Relaxed point defects in ScC (Pnma)

Each is one defect in a periodic cell, named by the atoms that it adds and removes. Nearby atoms may have rearranged, and its site needn't be the most stable one. Unless it was free, the lattice is the bulk crystal's, which may come from another functional.

One C vacancy (C31Sc32), relaxed in r2SCAN:
63
Lattice="0 9.4299 0 -6.0024 -4.715 -7.0264 -6.0024 4.715 7.0264" pbc="T T T"
Sc -5.609 -3.519 -6.007
Sc -5.603 1.19 -6.025
C -4.503 -1.977 -4.353
C -4.485 -0.404 -4.359
C -4.484 2.721 -4.382
C -4.482 4.309 -4.326
Sc -6.65 -1.167 -4.211
Sc -6.622 3.541 -4.209
Sc -5.364 1.172 -2.82
Sc -5.339 5.927 -2.796
C -7.527 0.402 -2.677
C -7.493 6.686 -2.668
C -7.518 1.965 -2.641
Sc -3.309 3.431 -2.591
C -7.464 5.108 -2.648
Sc -9.392 -1.181 -2.511
Sc -3.384 -1.158 -2.507
Sc -9.427 3.531 -2.495
Sc -6.529 3.428 -1.058
Sc -6.395 8.26 -1.006
C -4.514 0.459 -0.852
C -4.502 2.068 -0.859
C -10.497 6.683 -0.852
C -10.526 0.392 -0.837
C -10.526 1.967 -0.848
C -10.494 5.111 -0.847
C -4.522 6.682 -0.808
Sc -8.388 1.15 -0.685
Sc -2.36 1.187 -0.692
Sc -8.335 5.895 -0.706
Sc -2.359 5.954 -0.687
Sc -9.64 3.536 0.695
Sc -3.62 3.506 0.746
Sc -9.64 8.248 0.706
Sc -3.641 8.275 0.722
C -7.511 2.731 0.848
C -7.45 4.314 0.826
C -1.513 4.347 0.84
C -1.492 7.478 0.846
C -7.489 9.033 0.849
C -1.5 2.757 0.861
C -7.481 7.458 0.865
C -1.494 9.05 0.862
Sc -5.606 1.19 1.009
Sc -5.63 5.968 1.036
Sc -8.6 5.872 2.483
Sc -2.62 5.901 2.492
Sc -8.619 10.619 2.527
Sc -2.59 10.594 2.518
C -4.486 2.755 2.658
C -4.499 4.342 2.66
C -4.505 7.475 2.667
C -4.494 9.058 2.676
Sc -6.632 3.529 2.803
Sc -6.636 8.268 2.816
Sc -5.366 5.893 4.212
Sc -5.367 10.619 4.225
C -7.519 6.667 4.343
C -7.498 5.099 4.368
C -7.539 9.826 4.396
C -7.506 11.405 4.37
Sc -6.414 8.27 6.033
Sc -6.388 12.989 6.02
